Relaxed structures: F-43m ZnTe(110) on I4/mmm BaO2(110)

5 cells of ZnTe(110) on 7 of BaO2(110), with [1-1-1] along [1-13]; the film is strained by +0.8% and −3.2% in the plane and +0.8% along its normal. The learned potential PET-MAD placed the film on the substrate, for up to three pairs of terminations. DFT then relaxed up to 6 Å on each side of the interface, with the rest of the substrate held and the rest of the film rigid, and the same atoms of each slab alone.

The interface (49 Ba, 98 O, 45 Te and 45 Zn atoms), relaxed in r2SCAN+rVV10:
237
Lattice="-9.6887 4.2127 0 -1.2749 -12.6382 0 0 0 50.4" pbc="T T F"
O -3.367 -10.991 6.638
O -4.532 -10.077 6.64
Ba -6.628 -8.429 6.631
Ba -2.294 -8.429 6.631
O -8.721 -6.778 6.638
O -4.386 -6.778 6.638
O -9.886 -5.864 6.64
O -5.551 -5.864 6.64
O -1.217 -5.864 6.64
Ba -7.648 -4.216 6.631
Ba -3.314 -4.216 6.631
O -9.741 -2.565 6.638
O -5.406 -2.565 6.638
O -1.072 -2.565 6.638
O -6.571 -1.651 6.64
O -2.237 -1.651 6.64
Ba -8.668 -0.004 6.631
Ba -4.334 -0.003 6.631
O -6.426 1.648 6.638
O -7.591 2.562 6.64
Ba -9.688 4.209 6.631
O -1.858 -12.18 9.247
O -6.045 -8.884 9.242
O -1.711 -8.884 9.242
O -7.213 -7.967 9.247
O -2.878 -7.967 9.247
O -7.065 -4.671 9.242
O -2.731 -4.671 9.242
O -8.232 -3.755 9.247
O -3.898 -3.755 9.247
O -8.085 -0.458 9.242
O -3.75 -0.458 9.242
O -9.252 0.458 9.247
O -4.918 0.458 9.247
O -9.105 3.755 9.242
Ba -3.952 -10.536 9.275
Ba -9.307 -6.323 9.275
Ba -4.972 -6.323 9.275
Ba -0.638 -6.323 9.275
Ba -5.992 -2.11 9.275
Ba -1.658 -2.11 9.275
Ba -7.012 2.102 9.275
O -3.367 -10.992 11.959
O -4.537 -10.071 11.959
Ba -6.629 -8.425 11.959
Ba -2.295 -8.425 11.959
O -8.721 -6.78 11.959
O -4.386 -6.78 11.959
O -9.892 -5.859 11.959
O -5.557 -5.859 11.959
O -1.223 -5.859 11.959
Ba -7.649 -4.213 11.959
Ba -3.315 -4.213 11.959
O -9.741 -2.567 11.959
O -5.406 -2.567 11.959
O -1.072 -2.567 11.959
O -6.577 -1.646 11.959
O -2.243 -1.646 11.959
Ba -8.669 0 11.959
Ba -4.334 0 11.959
Ba 0 0 11.959
O -6.426 1.646 11.959
O -7.597 2.567 11.959
O -1.86 -12.178 14.639
Ba -3.952 -10.532 14.639
O -6.044 -8.886 14.639
O -1.709 -8.886 14.639
O -7.215 -7.965 14.639
O -2.88 -7.965 14.639
Ba -9.306 -6.319 14.639
Ba -4.972 -6.319 14.639
Ba -0.638 -6.319 14.639
O -7.064 -4.673 14.639
O -2.729 -4.673 14.639
O -8.235 -3.752 14.639
O -3.9 -3.752 14.639
Ba -5.992 -2.106 14.639
Ba -1.657 -2.106 14.639
O -8.083 -0.461 14.639
O -3.749 -0.461 14.639
O -9.254 0.461 14.639
O -4.92 0.461 14.639
Ba -7.011 2.106 14.639
O -9.103 3.752 14.639
O -3.367 -10.992 17.319
O -4.537 -10.071 17.319
Ba -6.629 -8.425 17.319
Ba -2.295 -8.425 17.319
O -8.721 -6.78 17.319
O -4.386 -6.78 17.319
O -9.892 -5.859 17.319
O -5.557 -5.859 17.319
O -1.223 -5.859 17.319
Ba -7.649 -4.213 17.319
Ba -3.315 -4.213 17.319
O -9.741 -2.567 17.319
O -5.406 -2.567 17.319
O -1.072 -2.567 17.319
O -6.577 -1.646 17.319
O -2.243 -1.646 17.319
Ba -8.669 0 17.319
Ba -4.334 0 17.319
Ba 0 0 17.319
O -6.426 1.646 17.319
O -7.597 2.567 17.319
O -1.859 -12.181 19.991
Ba -3.953 -10.523 19.998
O -6.05 -8.884 20.011
O -1.714 -8.88 20.033
O -7.21 -7.966 20.011
O -2.874 -7.963 20.032
Ba -9.303 -6.312 20.009
Ba -4.968 -6.319 20.021
Ba -0.638 -6.327 20.024
O -7.07 -4.668 20.042
O -2.737 -4.672 20.031
O -8.232 -3.752 20.047
O -3.899 -3.755 20.032
Ba -5.998 -2.117 20.017
Ba -1.667 -2.112 20.004
O -8.095 -0.46 20.008
O -3.76 -0.459 19.993
O -9.256 0.456 19.997
O -4.922 0.456 19.983
Ba -7.018 2.11 19.994
O -9.112 3.753 19.994
O -3.378 -10.992 22.604
Ba -6.633 -8.442 22.627
O -8.733 -6.79 22.636
O -9.877 -5.853 22.646
O -5.543 -5.854 22.642
O -1.223 -5.862 22.63
O -1.087 -2.56 22.648
O -6.594 -1.65 22.624
Ba -8.681 0.027 22.621
Ba -4.345 0.013 22.592
Ba -0.007 -0.004 22.594
O -6.439 1.652 22.607
O -4.528 -10.065 22.66
Ba -2.301 -8.442 22.668
O -4.407 -6.796 22.695
Ba -7.658 -4.219 22.689
Ba -3.328 -4.195 22.668
O -5.432 -2.558 22.744
O -2.249 -1.642 22.66
O -7.592 2.577 22.674
O -9.772 -2.576 22.777
Te -6.937 -6.721 25.98
Te -2.766 -5.964 25.965
Te -1.368 -11.778 26.089
Te -8.286 -0.951 26.072
Te -4.18 -0.057 26.146
Zn -8.722 -8.404 26.72
Zn -4.624 -7.567 26.685
Zn -10.143 -2.591 26.664
Zn -5.961 -1.778 26.725
Zn -1.839 -0.88 26.749
Zn -7.257 -5.545 28.308
Zn -3.088 -4.744 28.272
Zn -8.654 0.351 28.306
Zn -1.722 -10.54 28.361
Te -4.114 -9.424 28.411
Te -9.647 -4.409 28.425
Te -5.488 -3.626 28.439
Te -1.37 -2.77 28.421
Zn -4.563 1.255 28.362
Te -6.96 2.345 28.408
Te -1.336 -11.977 30.549
Te -6.891 -6.922 30.546
Te -2.741 -6.078 30.544
Te -8.291 -1.022 30.547
Zn -8.632 -8.863 30.58
Zn -4.494 -8.005 30.59
Zn -10.038 -2.955 30.585
Zn -5.906 -2.13 30.573
Zn -1.788 -1.295 30.569
Te -4.174 -0.181 30.551
Zn -1.703 -10.553 32.73
Te -4.095 -9.463 32.73
Zn -7.261 -5.498 32.73
Zn -3.131 -4.656 32.73
Te -9.653 -4.407 32.73
Te -5.523 -3.565 32.73
Te -1.392 -2.722 32.73
Zn -8.689 0.4 32.73
Zn -4.559 1.242 32.73
Te -6.95 2.333 32.73
Te -1.316 -11.99 34.898
Zn -8.613 -8.868 34.898
Zn -4.482 -8.026 34.898
Te -6.874 -6.935 34.898
Te -2.744 -6.093 34.898
Zn -10.041 -2.971 34.898
Zn -5.91 -2.128 34.898
Zn -1.78 -1.285 34.898
Te -8.302 -1.037 34.898
Te -4.171 -0.195 34.898
Zn -1.703 -10.553 37.066
Te -4.095 -9.463 37.066
Zn -7.261 -5.498 37.066
Zn -3.131 -4.656 37.066
Te -9.653 -4.407 37.066
Te -5.523 -3.565 37.066
Te -1.392 -2.722 37.066
Zn -8.689 0.4 37.066
Zn -4.559 1.242 37.066
Te -6.95 2.333 37.066
Te -1.32 -11.973 39.248
Zn -8.616 -8.857 39.201
Zn -4.486 -8.014 39.201
Te -6.878 -6.918 39.248
Te -2.748 -6.075 39.248
Zn -10.044 -2.959 39.201
Zn -5.913 -2.117 39.201
Zn -1.783 -1.274 39.201
Te -8.306 -1.02 39.248
Te -4.176 -0.177 39.248
Te -4.098 -9.473 41.356
Te -9.656 -4.418 41.356
Te -5.526 -3.575 41.356
Te -1.395 -2.733 41.356
Te -6.953 2.322 41.356
Zn -1.7 -10.579 41.483
Zn -7.258 -5.523 41.483
Zn -3.127 -4.681 41.483
Zn -8.686 0.374 41.483
Zn -4.555 1.217 41.483
Zn -8.738 -8.415 43.011
Zn -4.608 -7.573 43.011
Zn -10.166 -2.518 43.011
Zn -6.036 -1.675 43.011
Zn -1.905 -0.832 43.011
Te -1.364 -11.834 43.763
Te -6.922 -6.778 43.763
Te -2.792 -5.936 43.763
Te -8.35 -0.88 43.763
Te -4.22 -0.038 43.763

The strained slab of F-43m ZnTe(110) alone (45 Te and 45 Zn atoms), relaxed in r2SCAN+rVV10:
90
Lattice="-9.6887 4.2127 0 -1.2749 -12.6382 0 0 0 32" pbc="T T F"
Te -1.374 -11.845 7.134
Te -6.933 -6.788 7.134
Te -2.802 -5.946 7.134
Te -8.359 -0.892 7.135
Te -4.229 -0.049 7.134
Zn -8.748 -8.424 7.887
Zn -4.618 -7.581 7.887
Zn -10.176 -2.526 7.887
Zn -6.045 -1.683 7.886
Zn -1.915 -0.841 7.886
Zn -1.708 -10.59 9.416
Zn -7.267 -5.534 9.416
Zn -3.136 -4.691 9.416
Zn -8.694 0.363 9.416
Zn -4.564 1.206 9.415
Te -4.106 -9.484 9.542
Te -9.665 -4.428 9.541
Te -5.535 -3.586 9.541
Te -1.403 -2.743 9.542
Te -6.963 2.311 9.542
Te -1.33 -11.986 11.648
Te -6.888 -6.931 11.648
Te -2.759 -6.088 11.648
Te -8.316 -1.034 11.649
Te -4.185 -0.19 11.648
Zn -8.625 -8.87 11.697
Zn -4.495 -8.027 11.698
Zn -10.054 -2.972 11.698
Zn -5.922 -2.129 11.697
Zn -1.792 -1.287 11.697
Zn -1.71 -10.569 13.833
Te -4.102 -9.479 13.833
Zn -7.269 -5.514 13.833
Zn -3.138 -4.672 13.833
Te -9.66 -4.423 13.833
Te -5.53 -3.581 13.833
Te -1.4 -2.738 13.833
Zn -8.696 0.384 13.833
Zn -4.566 1.226 13.833
Te -6.958 2.317 13.833
Te -1.323 -12.006 16.001
Zn -8.62 -8.884 16.001
Zn -4.49 -8.042 16.001
Te -6.881 -6.951 16.001
Te -2.751 -6.109 16.001
Zn -10.048 -2.986 16.001
Zn -5.917 -2.144 16.001
Zn -1.787 -1.301 16.001
Te -8.309 -1.053 16.001
Te -4.179 -0.211 16.001
Zn -1.71 -10.569 18.169
Te -4.102 -9.479 18.17
Zn -7.269 -5.514 18.169
Zn -3.138 -4.672 18.169
Te -9.66 -4.423 18.17
Te -5.53 -3.581 18.17
Te -1.4 -2.738 18.17
Zn -8.696 0.384 18.169
Zn -4.566 1.226 18.169
Te -6.958 2.317 18.17
Zn -8.623 -8.873 20.305
Zn -4.493 -8.03 20.305
Zn -10.051 -2.975 20.305
Zn -5.921 -2.133 20.305
Zn -1.79 -1.29 20.305
Te -1.327 -11.989 20.352
Te -6.886 -6.934 20.352
Te -2.755 -6.091 20.352
Te -8.313 -1.036 20.352
Te -4.183 -0.193 20.352
Te -4.105 -9.489 22.46
Te -9.663 -4.434 22.46
Te -5.533 -3.591 22.46
Te -1.402 -2.749 22.46
Te -6.961 2.306 22.46
Zn -1.707 -10.595 22.586
Zn -7.265 -5.539 22.586
Zn -3.135 -4.697 22.586
Zn -8.693 0.358 22.586
Zn -4.562 1.201 22.586
Zn -8.746 -8.431 24.115
Zn -4.615 -7.589 24.115
Zn -10.174 -2.534 24.115
Zn -6.043 -1.691 24.115
Zn -1.913 -0.849 24.115
Te -1.372 -11.85 24.866
Te -6.93 -6.794 24.866
Te -2.799 -5.952 24.866
Te -8.358 -0.896 24.866
Te -4.227 -0.054 24.866
